Relaxed structures from a DFT study of an O vacancy near the interface of SiO2 on Si3N4

They can include metastable forms and reference structures, such as a clean host or a free molecule. Learned potentials proposed many of the starting structures, and made any amorphous part.

A periodic cell (H11N81O74Si97, charge +1, net moment 1 μB), relaxed in r2SCAN:
263
Lattice="11.3 0 0 0 11.3 0 0.0291 0.0511 25.4063" pbc="T T T"
O 6.318 10.157 0.147
O 9.006 5.893 0.342
N 1.878 6.502 0.299
Si 6.879 8.642 0.259
Si 3.209 9.774 0.304
O 10.474 10.572 0.328
N 10.738 7.846 0.392
Si 9.621 2.256 0.669
O 4.98 5.914 0.818
O 11.083 2.941 0.903
N 4.179 8.421 0.888
N 1.674 9.282 0.852
Si 1.126 1.974 1.016
Si 6.144 4.782 1.083
N 3.787 11.173 1.081
N 8.302 3.115 1.28
Si 3.493 3.823 1.267
Si 5.52 10.944 1.28
Si 10.021 6.607 1.385
O 2.554 2.534 1.514
N 6.275 1.068 1.604
N 5.092 3.512 1.697
N 9.262 0.879 1.822
N 6.626 7.978 1.84
Si 1.564 6.142 1.95
Si 10.611 11.123 1.888
N 11.245 5.513 1.953
Si 7.78 1.614 2.076
N 0.679 0.872 2.21
N 2.731 4.944 2.291
N 7.115 5.291 2.421
Si 5.061 8.468 2.449
Si 1.314 9.2 2.564
Si 5.524 2.175 2.723
Si 8.054 3.907 2.802
N 10.988 9.759 2.844
N 5.228 10.11 2.811
N 9.167 7.102 2.876
H 10.28 9.039 2.948
Si 3.757 11.053 2.883
Si 7.41 6.925 2.959
N 1.515 7.546 3.048
N 7.08 2.569 3.408
Si 11.01 4.614 3.42
H 3.586 7.001 3.516
N 2.396 10.19 3.494
N 4.297 1.298 3.614
N 0.911 3.42 3.699
N 9.519 3.85 3.714
N 4.42 7.525 3.726
Si 0.718 1.691 3.825
Si 2.413 4.242 3.83
H 9.73 1.854 4.088
N 10.475 1.276 4.44
Si 9.679 6.716 4.525
N 11.187 5.994 4.602
N 6.843 7.38 4.58
N 2.449 5.674 4.7
Si 1.365 6.918 4.716
N 1.969 1.138 4.895
N 3.45 3.528 4.983
Si 3.53 1.866 5.115
N 8.457 5.549 5.091
Si 1.906 10.709 5.098
H 7.426 2.466 5.21
Si 5.266 7.207 5.187
Si 9.057 4.017 5.45
N 0.341 10.398 5.661
Si 10.294 0.3 5.778
N 9.293 7.769 5.839
Si 7.812 6.837 5.924
N 8.089 2.708 5.955
Si 3.321 4.992 5.955
N 4.885 5.66 6.021
N 1.871 7.693 6.201
N 3.095 10.134 6.222
N 8.933 10.67 6.268
H 10.886 4.992 6.375
H 5.571 10.676 6.395
N 10.196 4.302 6.648
N 5.088 8.273 6.57
N 4.189 1.53 6.678
Si 3.374 8.518 6.802
Si 9.316 9.075 6.896
Si 4.303 11.124 6.962
N 10.757 0.846 7.303
N 2.285 5.164 7.357
Si 5.812 5.259 7.439
N 7.026 6.541 7.395
Si 0.376 10.632 7.374
Si 7.49 2.478 7.55
N 6.082 3.533 7.643
Si 1.835 6.788 7.742
N 7.721 9.147 7.748
Si 8.002 10.887 7.754
N 6.815 0.86 7.912
Si 6.354 8.125 7.871
N 10.779 9.279 7.946
N 1.651 0.198 8.142
Si 4.692 2.544 8.091
Si 10.271 3.788 8.244
N 0.605 3.15 8.263
N 3.178 7.68 8.322
Si 0.549 1.486 8.41
N 8.948 2.705 8.501
Si 1.973 4.058 8.629
N 4.236 10.832 8.687
N 3.284 3.085 8.88
N 4.917 5.536 8.851
N 0.59 6.946 8.939
Si 5.681 0.361 9.237
N 8.898 11.162 9.192
Si 0.25 8.601 9.307
Si 4.309 7.009 9.449
Si 2.612 10.957 9.437
N 5.633 8.137 9.473
Si 9.419 1.462 9.6
N 10.232 4.85 9.587
H 5.282 4.975 9.613
N 5.114 1.851 9.708
N 1.707 9.54 9.873
N 11.105 1.267 9.972
H 9.383 4.819 10.132
N 1.721 4.828 10.161
Si 0.255 5.734 10.208
N 6.486 10.637 10.297
Si 3.584 2.291 10.422
N 2.431 0.986 10.668
Si 8.07 11.171 10.684
N 10.908 8.684 10.895
Si 5.877 9.134 10.855
N 8.448 1.575 10.989
N 3.87 6.493 11.04
H 8.799 7.046 11.044
Si 0.661 0.861 11.381
Si 2.934 5.018 11.357
Si 1.18 9.211 11.474
N 3.684 3.475 11.713
N 11.171 6.248 11.841
Si 9.975 7.538 11.774
O 7.049 8.737 11.942
N 4.471 9.18 11.914
N 8.716 10.751 12.242
Si 3.769 7.641 12.325
N 0.955 10.678 12.284
N 2.039 8.01 12.408
Si 9.09 1.168 12.503
N 10.792 1.599 12.602
O 2.235 5.408 12.784
O 5.619 4.745 12.944
Si 1.155 6.608 12.942
Si 7.443 9.939 13.013
N 6.095 11.068 13.038
Si 4.541 3.54 13.26
N 9.618 8.158 13.332
Si 4.612 10.255 13.318
H 10.193 8.972 13.533
O 3.266 11.142 13.53
O 5.421 2.245 13.599
O 8.055 1.633 13.691
N 4.656 7.057 13.765
Si 1.705 10.754 13.812
Si 6.008 5.964 13.936
O 7.461 6.747 13.931
Si 6.518 1.147 13.967
Si 0.123 1.897 14.14
O 1.213 3.081 14.183
O 0.84 6.877 14.523
Si 8.419 7.947 14.537
O 0.912 0.568 14.64
O 3.616 3.747 14.624
O 1.527 9.428 14.688
N 7.572 9.447 14.663
N 4.845 9.554 14.903
O 10.272 2.218 15.21
Si 4.516 7.926 15.257
Si 2.259 3.295 15.417
O 6.166 5.162 15.353
O 6.393 0.536 15.483
Si 1.532 8.02 15.464
Si 6.282 10.195 15.639
O 3.05 7.63 15.853
O 9.132 7.788 15.979
O 2.427 1.878 16.251
O 5.635 7.414 16.348
O 1.538 4.368 16.456
Si 6.332 5.983 16.733
Si 10.24 2.017 16.806
O 10.51 5.792 16.813
O 0.806 8.241 16.886
O 8.734 1.599 17.153
Si 9.314 6.79 17.232
O 0.071 0.969 17.27
O 7.837 6.101 17.33
O 6.137 9.967 17.252
Si 1.679 0.909 17.373
Si 0.222 4.675 17.396
O 1.96 10.585 17.493
O 10.599 3.373 17.578
O 5.496 5.169 17.817
Si 1.192 9.268 18.092
O 4.676 2.814 18.392
Si 7.966 1.796 18.549
Si 5.815 10.783 18.618
O 6.827 0.708 18.708
O 2.243 1.592 18.74
O 7.274 3.261 18.661
O 9.684 7.491 18.667
O 11.063 9.721 18.722
O 4.364 0.184 18.783
Si 5.796 3.922 18.78
O 0.606 5.138 18.89
Si 3.808 1.667 19.14
O 2.051 8.413 19.21
Si 9.973 8.838 19.536
O 9.057 1.455 19.69
O 8.541 9.538 19.791
O 6.007 9.838 19.932
O 3.79 6.543 20.195
O 5.679 4.592 20.252
Si 0.695 4.986 20.49
Si 2.47 7.469 20.47
O 3.889 2.147 20.689
O 1.77 3.804 20.754
Si 7.34 9.824 20.851
O 1.286 6.442 20.963
O 10.623 8.751 21.04
Si 4.762 5.603 21.106
Si 8.94 0.973 21.227
O 10.602 4.554 21.268
Si 3.068 3.246 21.53
O 7.648 11.3 21.498
O 10.224 0.07 21.624
O 2.904 8.436 21.722
O 8.873 2.409 21.992
O 3.877 4.581 22.029
O 7.204 8.691 22.014
O 5.655 6.532 22.07
Si 10.842 9.964 22.118
Si 9.975 3.534 22.406
O 1.127 10.274 22.361
O 2.602 2.445 22.835
O 11.197 2.598 22.901
Si 6.748 7.394 22.881
Si 2.206 9.221 22.938
O 8.032 6.482 23.274
O 10.153 9.446 23.485
Si 1.282 2.786 23.658
O 9.303 4.317 23.665
O 1.323 8.124 23.76
O 1.266 4.463 23.909
O 3.242 9.82 24.057
Si 8.317 5.355 24.419
N 6.06 7.796 24.416
Si 2.405 5.39 24.575
H 9.51 1.816 24.708
O 1.368 1.702 24.858
O 6.897 4.776 25.007
O 3.437 4.28 25.106
Si 9.961 9.255 25.068
Si 4.727 7.227 25.289
Si 1.086 8.013 25.349
O 8.442 8.837 25.316

A periodic cell (H11N81O74Si97, charge -1, net moment 1 μB), relaxed in r2SCAN:
263
Lattice="11.3 0 0 0 11.3 0 0.0291 0.0511 25.4063" pbc="T T T"
O 6.303 10.122 0.121
Si 6.826 8.583 0.22
N 1.834 6.498 0.343
Si 3.216 9.733 0.303
O 10.441 10.557 0.313
O 8.988 5.9 0.366
N 10.715 7.848 0.401
Si 9.643 2.265 0.687
N 4.173 8.361 0.817
O 11.094 2.961 0.934
O 4.995 5.936 0.853
N 1.66 9.289 0.852
Si 1.165 2.032 1.053
Si 6.125 4.802 1.109
N 3.789 11.148 1.073
N 8.309 3.107 1.282
Si 3.496 3.832 1.323
Si 5.522 10.904 1.27
Si 10.014 6.607 1.403
N 6.282 1.034 1.602
O 2.574 2.541 1.669
N 5.1 3.509 1.739
N 9.276 0.881 1.82
N 6.631 7.955 1.82
Si 10.62 11.121 1.866
N 11.22 5.508 1.982
Si 1.543 6.14 1.956
Si 7.786 1.599 2.065
N 0.681 0.879 2.191
N 2.725 4.964 2.326
N 7.122 5.281 2.443
Si 5.031 8.405 2.372
Si 1.311 9.197 2.563
Si 5.534 2.147 2.725
Si 8.052 3.892 2.805
N 10.987 9.769 2.838
N 5.216 10.049 2.785
N 9.164 7.107 2.891
Si 3.769 11.019 2.874
Si 7.407 6.928 2.954
H 10.276 9.054 2.951
N 1.489 7.548 3.064
N 7.093 2.539 3.406
Si 10.998 4.614 3.441
H 3.649 6.867 3.487
N 2.392 10.187 3.488
N 4.322 1.258 3.621
N 0.894 3.421 3.725
N 9.511 3.844 3.726
N 4.419 7.484 3.696
Si 0.719 1.688 3.823
Si 2.398 4.241 3.844
H 9.733 1.845 4.105
N 10.483 1.267 4.448
Si 9.678 6.713 4.534
N 11.183 5.992 4.623
N 6.849 7.38 4.58
N 2.438 5.669 4.722
Si 1.364 6.922 4.72
N 1.978 1.138 4.883
N 3.454 3.523 4.978
Si 3.542 1.86 5.099
N 8.461 5.545 5.116
Si 1.914 10.71 5.089
H 7.454 2.433 5.216
Si 5.266 7.21 5.168
Si 9.061 4.01 5.457
N 0.354 10.4 5.664
Si 10.314 0.305 5.799
N 9.294 7.771 5.843
Si 7.812 6.841 5.926
N 8.115 2.685 5.958
Si 3.329 4.987 5.957
N 4.891 5.663 6.017
N 1.871 7.699 6.204
N 3.113 10.133 6.197
H 5.606 10.698 6.264
N 8.956 10.665 6.28
H 10.895 4.976 6.377
N 10.212 4.277 6.646
N 5.094 8.278 6.557
N 4.217 1.527 6.654
Si 3.378 8.523 6.794
Si 9.333 9.07 6.903
Si 4.357 11.113 6.899
N 10.774 0.835 7.331
N 2.295 5.16 7.359
Si 5.825 5.259 7.43
N 7.028 6.551 7.398
Si 0.396 10.626 7.378
Si 7.518 2.465 7.555
N 6.111 3.536 7.619
Si 1.842 6.784 7.736
N 7.733 9.148 7.757
Si 8.039 10.885 7.77
N 6.846 0.843 7.886
Si 6.356 8.134 7.867
N 10.798 9.269 7.941
N 1.67 0.179 8.142
Si 4.716 2.546 8.062
N 0.632 3.124 8.247
Si 10.297 3.754 8.239
N 3.189 7.673 8.31
Si 0.566 1.46 8.466
N 8.969 2.682 8.516
Si 1.988 4.041 8.621
N 4.297 10.787 8.606
N 4.933 5.533 8.845
N 3.32 3.097 8.865
N 0.596 6.943 8.93
Si 5.699 0.348 9.194
N 8.916 11.155 9.222
Si 0.279 8.604 9.306
Si 4.312 7 9.439
Si 2.673 10.932 9.408
N 5.63 8.133 9.471
N 10.238 4.843 9.564
H 5.272 4.952 9.603
Si 9.447 1.458 9.653
N 5.171 1.855 9.652
N 1.736 9.52 9.865
N 11.129 1.298 10.029
N 1.717 4.824 10.142
H 9.408 4.762 10.133
Si 0.253 5.731 10.186
N 6.47 10.635 10.292
Si 3.636 2.249 10.387
N 2.612 0.895 10.591
Si 8.048 11.174 10.691
Si 5.844 9.142 10.848
N 10.908 8.707 10.879
N 8.394 1.574 10.991
N 3.854 6.49 11.026
H 8.795 7.076 11.003
Si 2.922 5.003 11.336
Si 0.735 1.08 11.516
Si 1.165 9.279 11.469
N 3.682 3.466 11.683
Si 9.971 7.561 11.74
N 11.154 6.258 11.813
N 4.43 9.183 11.906
O 6.992 8.732 11.955
Si 3.73 7.643 12.303
N 0.925 10.732 12.28
N 8.634 10.762 12.269
N 2.014 8.032 12.407
Si 8.973 1.187 12.544
N 10.595 1.627 12.691
O 2.216 5.419 12.758
O 5.591 4.716 12.946
Si 1.133 6.622 12.915
Si 7.367 9.946 13.016
N 6.016 11.064 13.053
Si 4.474 3.537 13.253
N 9.594 8.171 13.302
Si 4.54 10.248 13.321
H 10.133 9.015 13.481
O 3.215 11.14 13.585
O 7.915 1.66 13.714
O 5.294 2.223 13.653
N 4.633 7.045 13.744
Si 1.631 10.797 13.811
Si 5.987 5.956 13.905
O 7.441 6.741 13.89
Si 6.407 1.137 13.996
Si 0.03 1.932 14.147
O 1.113 3.133 14.221
O 0.793 6.88 14.498
Si 8.393 7.946 14.499
O 3.541 3.788 14.611
O 0.844 0.607 14.659
N 7.522 9.431 14.662
O 1.437 9.457 14.691
N 4.798 9.534 14.907
Si 4.47 7.907 15.231
O 10.231 2.27 15.281
O 6.172 5.167 15.327
Si 2.193 3.316 15.413
Si 1.477 8.035 15.431
O 6.313 0.509 15.51
Si 6.233 10.166 15.645
O 2.995 7.624 15.807
O 9.101 7.762 15.945
O 2.402 1.897 16.243
O 5.572 7.399 16.343
O 1.496 4.371 16.495
Si 6.295 5.982 16.71
O 10.448 5.764 16.826
Si 10.23 2.017 16.855
O 0.784 8.231 16.88
O 8.739 1.542 17.195
Si 9.27 6.792 17.22
O 0.065 0.969 17.303
O 7.784 6.126 17.343
O 6.13 9.938 17.268
Si 1.672 0.908 17.353
Si 0.179 4.673 17.429
O 1.952 10.581 17.464
O 10.575 3.362 17.665
O 5.448 5.13 17.753
Si 1.189 9.265 18.074
O 4.683 2.777 18.351
Si 7.957 1.78 18.57
O 7.268 3.249 18.611
O 9.645 7.516 18.641
Si 5.817 10.76 18.633
O 6.819 0.693 18.737
O 2.251 1.57 18.726
Si 5.788 3.902 18.726
O 11.066 9.719 18.719
O 4.362 0.154 18.783
O 0.569 5.183 18.905
Si 3.814 1.645 19.12
O 2.064 8.429 19.194
Si 9.964 8.847 19.527
O 9.036 1.495 19.734
O 8.548 9.575 19.791
O 6.019 9.841 19.964
O 3.817 6.571 20.147
O 5.711 4.609 20.177
Si 0.719 5.008 20.499
Si 2.496 7.486 20.456
O 3.915 2.151 20.655
O 1.813 3.83 20.701
Si 7.361 9.842 20.878
Si 4.807 5.627 21.04
O 1.317 6.463 20.951
O 10.61 8.73 21.028
Si 8.98 0.983 21.263
O 10.635 4.577 21.29
Si 3.111 3.274 21.49
O 7.675 11.319 21.528
O 10.254 0.05 21.609
O 2.922 8.438 21.717
O 3.946 4.596 21.956
O 5.728 6.555 21.966
O 7.246 8.708 22.032
O 8.999 2.395 22.061
Si 10.847 9.934 22.117
O 1.129 10.236 22.344
Si 10.048 3.575 22.47
O 2.667 2.49 22.802
Si 6.759 7.396 22.879
Si 2.21 9.199 22.949
O 11.318 2.771 23.03
O 8.038 6.476 23.276
O 10.148 9.427 23.478
Si 1.451 3.022 23.699
O 9.303 4.34 23.692
O 1.547 4.699 23.751
O 1.328 8.11 23.775
O 3.233 9.827 24.05
Si 8.301 5.365 24.443
N 6.019 7.745 24.381
Si 2.692 5.594 24.57
H 9.557 1.829 24.721
O 1.533 1.929 24.9
O 6.891 4.77 25.029
Si 4.593 7.103 25.134
Si 9.924 9.232 25.064
O 3.419 4.25 25.176
O 8.4 8.809 25.264
Si 1.076 7.994 25.371

A periodic cell (H11N81O74Si97, charge +2), relaxed in r2SCAN:
263
Lattice="11.3 0 0 0 11.3 0 0.0291 0.0511 25.4063" pbc="T T T"
O 8.423 8.842 0.035
Si 1.091 7.857 0.15
O 6.282 10.115 0.127
Si 6.872 8.602 0.25
Si 3.216 9.74 0.316
O 10.543 10.576 0.296
O 8.967 5.921 0.374
N 10.717 7.871 0.465
Si 9.657 2.245 0.618
O 11.12 2.934 0.824
O 5.002 5.936 0.868
N 4.151 8.351 0.853
N 1.684 9.307 0.924
Si 1.182 2.001 1.009
Si 3.552 3.865 1.133
Si 6.129 4.815 1.109
N 3.792 11.158 1.088
N 8.339 3.096 1.235
Si 5.524 10.925 1.261
Si 9.996 6.63 1.398
O 2.58 2.614 1.535
N 6.278 1.058 1.577
N 9.298 0.879 1.807
N 5.095 3.552 1.779
Si 1.531 6.315 1.798
Si 10.655 11.138 1.842
N 11.242 5.562 1.923
N 6.631 7.972 1.862
Si 7.796 1.596 2.019
N 2.701 5.058 2.064
N 0.699 0.916 2.214
N 7.149 5.274 2.441
Si 5.032 8.429 2.384
Si 1.322 9.25 2.615
Si 5.543 2.176 2.708
Si 8.082 3.881 2.739
N 5.227 10.073 2.791
Si 7.416 6.911 2.944
N 9.162 7.089 2.933
N 10.992 9.825 2.876
Si 3.784 11.043 2.879
H 10.288 9.098 2.951
N 1.488 7.61 3.089
N 7.127 2.542 3.373
Si 11.039 4.66 3.371
H 3.649 6.917 3.499
N 2.412 10.233 3.527
N 4.331 1.276 3.612
N 0.945 3.475 3.632
Si 2.461 4.308 3.637
N 9.532 3.904 3.677
N 4.437 7.51 3.716
Si 0.736 1.753 3.802
H 9.719 1.608 3.866
N 10.492 1.378 4.47
N 2.492 5.699 4.595
N 11.215 5.998 4.615
Si 9.717 6.733 4.554
N 6.876 7.256 4.615
Si 1.391 6.933 4.675
N 3.478 3.557 4.844
N 1.965 1.195 4.905
Si 3.544 1.901 5.056
Si 1.913 10.765 5.095
H 7.432 2.423 5.173
Si 5.264 7.167 5.168
N 8.57 5.528 5.269
Si 9.097 3.917 5.381
N 0.348 10.431 5.662
Si 10.305 0.333 5.756
N 8.078 2.678 5.933
Si 3.31 4.975 5.859
N 9.294 7.793 5.86
N 4.866 5.661 6.029
Si 7.841 6.834 5.99
N 1.895 7.691 6.177
N 3.085 10.165 6.237
H 10.988 4.866 6.268
N 8.942 10.704 6.265
H 5.557 10.68 6.408
N 10.276 4.207 6.579
N 5.088 8.259 6.553
N 4.188 1.57 6.651
Si 3.364 8.544 6.773
Si 9.32 9.11 6.898
Si 4.291 11.165 6.958
N 10.76 0.881 7.286
N 2.273 5.157 7.288
N 7.011 6.555 7.434
Si 0.38 10.658 7.365
Si 7.471 2.495 7.528
Si 5.791 5.271 7.45
N 6.074 3.551 7.634
Si 1.845 6.791 7.698
N 7.717 9.176 7.741
Si 7.996 10.916 7.743
N 6.809 0.88 7.911
Si 6.357 8.146 7.887
N 10.777 9.316 7.946
Si 4.679 2.561 8.075
N 1.64 0.225 8.151
Si 10.242 3.82 8.235
N 0.575 3.186 8.263
N 3.188 7.689 8.303
Si 0.537 1.504 8.409
N 8.927 2.744 8.489
Si 1.982 4.092 8.598
N 4.227 10.866 8.683
N 3.26 3.087 8.863
N 4.892 5.544 8.859
N 0.603 6.966 8.899
Si 5.672 0.385 9.241
N 8.893 11.199 9.185
Si 0.258 8.616 9.29
Si 2.611 10.982 9.438
N 10.21 4.916 9.536
Si 4.306 7.024 9.459
N 5.624 8.158 9.475
Si 9.398 1.505 9.601
H 5.258 4.981 9.621
N 5.103 1.879 9.698
N 1.718 9.546 9.859
N 11.095 1.314 9.966
N 1.718 4.854 10.127
H 9.357 4.912 10.078
Si 0.256 5.77 10.178
N 6.479 10.654 10.289
Si 3.572 2.31 10.418
N 2.417 1.006 10.667
Si 8.059 11.193 10.686
N 10.913 8.691 10.876
Si 5.872 9.152 10.866
N 8.432 1.602 10.986
N 3.86 6.506 11.044
H 8.794 7.066 11.01
Si 0.649 0.88 11.392
Si 2.925 5.029 11.351
Si 1.182 9.217 11.468
N 3.665 3.487 11.706
N 11.166 6.264 11.81
Si 9.962 7.551 11.758
O 7.057 8.749 11.931
N 4.469 9.184 11.921
N 8.71 10.772 12.235
Si 3.766 7.648 12.341
N 0.95 10.687 12.268
N 2.032 8.015 12.398
Si 9.075 1.19 12.505
N 10.78 1.615 12.601
O 2.209 5.407 12.768
Si 1.141 6.615 12.935
O 5.584 4.741 12.977
Si 7.446 9.944 13.015
N 6.092 11.067 13.034
Si 4.508 3.533 13.275
N 9.595 8.148 13.317
Si 4.611 10.256 13.335
O 3.253 11.129 13.529
O 5.386 2.231 13.588
H 10.195 8.933 13.556
O 8.029 1.658 13.674
N 4.634 7.064 13.783
Si 1.691 10.75 13.811
Si 6.5 1.152 13.966
Si 5.974 5.956 13.976
O 7.43 6.733 13.957
Si 0.088 1.892 14.161
O 1.147 3.1 14.232
O 0.823 6.88 14.511
Si 8.405 7.933 14.54
O 0.898 0.567 14.626
O 3.571 3.719 14.625
O 1.49 9.422 14.676
N 7.574 9.443 14.657
N 4.848 9.56 14.917
O 10.211 2.143 15.217
Si 4.499 7.937 15.279
Si 2.223 3.285 15.449
O 6.099 5.162 15.402
O 6.396 0.537 15.478
Si 1.504 8.021 15.471
Si 6.296 10.197 15.646
O 3.026 7.648 15.857
O 9.137 7.777 15.968
O 2.373 1.858 16.267
O 5.608 7.419 16.375
O 1.548 4.379 16.489
Si 10.198 1.993 16.824
O 10.507 5.785 16.819
Si 6.307 5.99 16.776
O 0.776 8.227 16.889
O 8.687 1.641 17.211
Si 9.308 6.784 17.233
O 0.024 0.935 17.287
O 7.83 6.097 17.314
O 6.191 9.963 17.254
Si 1.632 0.874 17.39
Si 0.213 4.668 17.41
O 1.923 10.553 17.511
O 10.603 3.357 17.55
O 5.506 5.216 17.921
Si 1.163 9.231 18.119
O 4.642 2.802 18.301
Si 7.934 1.815 18.621
Si 5.824 10.768 18.619
O 4.356 0.154 18.696
O 2.226 1.559 18.747
O 9.662 7.477 18.669
O 11.04 9.696 18.744
O 6.8 0.717 18.751
O 7.214 3.27 18.769
Si 5.721 3.902 18.816
O 0.563 5.1 18.919
Si 3.81 1.632 19.06
O 2.009 8.347 19.227
Si 9.944 8.817 19.557
O 9.031 1.468 19.75
O 8.513 9.521 19.796
O 5.985 9.831 19.937
O 5.427 4.447 20.324
O 3.686 6.468 20.34
Si 0.667 4.943 20.515
Si 2.373 7.444 20.542
O 3.953 2.113 20.615
O 1.836 3.818 20.718
Si 7.316 9.796 20.867
O 1.191 6.407 21.004
O 10.588 8.711 21.057
Si 4.707 5.576 21.203
Si 8.929 0.937 21.277
O 10.617 4.448 21.311
Si 3.028 3.081 21.478
O 7.632 11.266 21.526
O 10.215 11.325 21.642
O 2.782 8.419 21.765
O 7.173 8.645 22.004
O 8.883 2.354 22.081
O 5.732 6.427 22.062
O 3.808 4.472 22.246
Si 10.794 9.906 22.162
Si 9.981 3.48 22.489
O 1.054 10.175 22.497
O 2.536 2.168 22.68
Si 6.76 7.36 22.915
O 11.202 2.576 23.032
Si 2.137 9.11 23.065
O 8.061 6.452 23.276
O 10.039 9.388 23.492
Si 1.358 2.682 23.653
O 9.315 4.294 23.73
O 1.634 4.317 23.794
Si 3.148 4.962 23.855
O 1.277 8.052 23.96
N 3.51 6.523 24.079
O 3.207 9.803 24.084
Si 8.309 5.346 24.447
N 6.096 7.74 24.446
H 9.512 1.752 24.684
O 1.492 1.645 24.886
O 3.8 3.936 24.938
O 6.897 4.757 25.037
Si 4.625 7.116 25.144
Si 9.967 9.247 25.088
